Relaxed surfaces of CaVO2 (R-3m)

Miller indices refer to the conventional cell with roughly a = 3.3 Å, c = 15.4 Å. A slab's termination, or an adsorbate's site, needn't be the most stable one. Unless it was free, the lattice is the bulk crystal's, which may come from another functional.

A (10-14) slab with H added as an adsorbate (8 Ca, 1 H, 16 O and 8 V atoms, net moment 1 μB), relaxed in r2SCAN+U with the first 8 atoms held:
33
Lattice="6.3658 0 0 0 6.4388 0 0 0 21.961" pbc="T T F"
O 5.018 1.592 6.293
Ca 3.277 3.216 6.291
O 5.019 4.813 6.293
Ca 3.275 6.435 6.291
O 1.613 1.588 6.452
V 0.127 3.174 6.479
O 1.613 4.806 6.454
V 0.125 6.394 6.483
O 0.308 3.266 8.546
O 0.304 0.045 8.565
O 3.252 0.035 8.625
Ca 4.94 1.624 8.598
V 1.787 1.67 8.62
O 3.25 3.255 8.63
Ca 4.94 4.843 8.6
V 1.786 4.893 8.619
O 1.945 1.579 10.846
V 3.414 3.164 10.821
O 1.947 4.818 10.842
V 3.42 6.396 10.843
Ca 0.26 0.003 10.857
O 4.915 1.586 10.913
Ca 0.273 3.209 10.859
O 4.907 4.803 10.918
O 3.586 0.015 12.955
O 3.577 3.245 12.969
V 5.031 4.758 12.997
V 5.005 1.705 13.072
O 0.201 3.26 13.126
Ca 1.987 4.801 13.228
O 0.179 6.418 13.244
Ca 1.988 1.655 13.253
H 6.361 0.159 14.209

A (10-14) slab with H added as an adsorbate (8 Ca, 1 H, 16 O and 8 V atoms, net moment 1 μB), relaxed in r2SCAN+U with the first 8 atoms held:
33
Lattice="6.3658 0 0 0 6.4388 0 0 0 21.961" pbc="T T F"
O 5.018 1.592 6.293
Ca 3.277 3.216 6.291
O 5.019 4.813 6.293
Ca 3.275 6.435 6.291
O 1.613 1.588 6.452
V 0.127 3.174 6.479
O 1.613 4.806 6.454
V 0.125 6.394 6.483
O 0.308 3.265 8.548
O 0.308 0.047 8.55
O 3.253 0.035 8.644
Ca 4.943 1.627 8.603
V 1.787 1.673 8.619
O 3.253 3.255 8.628
Ca 4.946 4.84 8.601
V 1.786 4.89 8.621
O 1.953 1.586 10.848
Ca 0.275 3.223 10.849
O 1.949 4.816 10.843
V 3.411 6.382 10.798
O 4.886 1.568 10.924
V 3.407 3.178 10.851
O 4.904 4.808 10.921
Ca 0.264 6.437 10.874
V 5.084 1.752 12.988
O 3.547 3.26 12.971
V 5.069 4.805 13.049
O 0.172 0.046 13.126
O 3.59 0.067 13.061
O 0.169 3.245 13.154
Ca 1.839 1.663 13.284
Ca 1.827 4.82 13.299
H 3.663 6.363 14.063

A (10-14) slab with H added as an adsorbate (8 Ca, 1 H, 16 O and 8 V atoms, net moment 1 μB), relaxed in r2SCAN+U with the first 8 atoms held:
33
Lattice="6.3658 0 0 0 6.4388 0 0 0 21.961" pbc="T T F"
O 5.018 1.592 6.293
Ca 3.277 3.216 6.291
O 5.019 4.813 6.293
Ca 3.275 6.435 6.291
O 1.613 1.588 6.452
V 0.127 3.174 6.479
O 1.613 4.806 6.454
V 0.125 6.394 6.483
O 0.309 0.047 8.549
O 0.308 3.266 8.548
O 3.254 0.035 8.621
Ca 4.939 1.626 8.605
V 1.786 1.674 8.614
Ca 4.944 4.845 8.596
V 1.791 4.888 8.624
O 3.258 3.257 8.662
O 1.962 1.611 10.826
O 1.949 4.806 10.848
V 3.403 6.389 10.826
O 4.892 1.589 10.918
Ca 0.265 3.224 10.866
V 3.431 3.213 10.887
O 4.915 4.804 10.913
Ca 0.264 6.426 10.853
O 3.517 0.01 12.939
V 5.031 1.618 12.997
O 3.555 3.248 12.983
O 0.163 3.192 13.124
V 4.955 4.84 13.093
O 0.068 6.362 13.122
Ca 1.884 1.602 13.178
Ca 1.861 4.817 13.304
H 4.717 4.828 14.812

A (10-14) slab with H added as an adsorbate (8 Ca, 1 H, 16 O and 8 V atoms, net moment 1 μB), relaxed in r2SCAN+U with the first 8 atoms held:
33
Lattice="6.3658 0 0 0 6.4388 0 0 0 21.961" pbc="T T F"
O 5.018 1.592 6.293
Ca 3.277 3.216 6.291
O 5.019 4.813 6.293
Ca 3.275 6.435 6.291
O 1.613 1.588 6.452
V 0.127 3.174 6.479
O 1.613 4.806 6.454
V 0.125 6.394 6.483
O 0.309 3.266 8.546
O 0.307 0.047 8.563
O 3.253 0.035 8.626
Ca 4.942 1.624 8.599
V 1.789 1.671 8.62
O 3.253 3.256 8.632
Ca 4.941 4.844 8.599
V 1.787 4.893 8.618
O 1.947 1.587 10.842
V 3.416 3.178 10.827
O 1.949 4.819 10.848
V 3.422 6.388 10.842
O 4.916 1.576 10.916
Ca 0.275 3.23 10.858
O 4.915 4.803 10.912
Ca 0.264 6.43 10.856
O 3.581 0.051 12.96
V 5.02 1.773 12.985
O 3.571 3.266 12.963
O 0.194 3.231 13.127
V 5 4.811 13.073
O 0.179 0.082 13.226
Ca 1.99 1.665 13.217
Ca 1.978 4.816 13.27
H 6.338 6.346 14.186

A (10-14) slab with H added as an adsorbate (8 Ca, 1 H, 16 O and 8 V atoms, net moment 1 μB), relaxed in r2SCAN+U with the first 8 atoms held:
33
Lattice="6.3658 0 0 0 6.4388 0 0 0 21.961" pbc="T T F"
O 5.018 1.592 6.293
Ca 3.277 3.216 6.291
O 5.019 4.813 6.293
Ca 3.275 6.435 6.291
O 1.613 1.588 6.452
V 0.127 3.174 6.479
O 1.613 4.806 6.454
V 0.125 6.394 6.483
O 0.308 3.267 8.55
O 0.307 0.045 8.552
O 3.253 0.035 8.64
Ca 4.944 1.627 8.602
V 1.785 1.671 8.618
O 3.253 3.253 8.63
Ca 4.943 4.84 8.603
V 1.786 4.89 8.621
O 1.953 1.583 10.845
O 1.957 4.816 10.84
V 3.413 6.399 10.804
O 4.901 1.574 10.924
Ca 0.281 3.214 10.851
V 3.41 3.172 10.85
O 4.895 4.807 10.932
Ca 0.269 6.436 10.873
O 3.614 0.035 13.045
V 5.072 1.723 13.017
O 3.557 3.245 12.979
V 5.11 4.787 13.017
O 0.178 0.001 13.131
O 0.18 3.245 13.161
Ca 1.837 1.649 13.301
Ca 1.856 4.808 13.28
H 3.601 0.015 14.064

A (10-14) slab with H added as an adsorbate (8 Ca, 1 H, 16 O and 8 V atoms), relaxed in r2SCAN+U with the first 8 atoms held:
33
Lattice="6.3658 0 0 0 6.4388 0 0 0 21.961" pbc="T T F"
O 5.018 1.592 6.293
Ca 3.277 3.216 6.291
O 5.019 4.813 6.293
Ca 3.275 6.435 6.291
O 1.613 1.588 6.452
V 0.127 3.174 6.479
O 1.613 4.806 6.454
V 0.125 6.394 6.483
O 0.305 3.263 8.546
O 0.303 0.043 8.566
O 3.251 0.038 8.63
Ca 4.939 1.623 8.597
V 1.787 1.669 8.611
O 3.251 3.256 8.637
Ca 4.938 4.843 8.599
V 1.786 4.891 8.61
O 1.945 1.579 10.847
V 3.41 3.169 10.829
O 1.947 4.813 10.845
O 4.917 1.578 10.917
Ca 0.277 3.217 10.856
O 4.913 4.805 10.918
Ca 0.268 6.435 10.854
V 3.416 6.392 10.851
O 3.576 0.032 12.963
V 4.996 1.747 13.011
O 3.562 3.252 12.972
V 4.993 4.78 13.021
O 0.18 3.246 13.125
O 0.16 0.034 13.242
Ca 1.979 1.664 13.26
Ca 1.971 4.811 13.258
H 6.361 0.024 14.212

A (10-14) slab (8 Ca, 16 O and 8 V atoms), relaxed in r2SCAN+U with the first 8 atoms held:
32
Lattice="6.3658 0 0 0 6.4388 0 0 0 21.961" pbc="T T F"
O 5.018 1.592 6.293
Ca 3.277 3.216 6.291
O 5.019 4.813 6.293
Ca 3.275 6.435 6.291
O 1.613 1.588 6.452
V 0.127 3.174 6.479
O 1.613 4.806 6.454
V 0.125 6.394 6.483
O 0.306 3.263 8.55
O 0.306 0.044 8.551
O 3.255 0.037 8.637
Ca 4.94 1.625 8.6
V 1.79 1.672 8.61
O 3.255 3.257 8.637
Ca 4.94 4.844 8.601
V 1.789 4.89 8.61
O 1.957 1.589 10.826
O 1.957 4.808 10.825
Ca 0.272 0.002 10.863
O 4.905 1.583 10.913
Ca 0.273 3.222 10.863
V 3.422 3.174 10.853
O 4.905 4.803 10.915
V 3.422 6.394 10.851
O 3.6 0.037 13.01
V 5.086 1.669 12.982
O 3.598 3.256 13.011
V 5.087 4.887 12.984
O 0.194 0.035 13.168
Ca 1.937 1.628 13.173
O 0.193 3.255 13.171
Ca 1.937 4.849 13.172
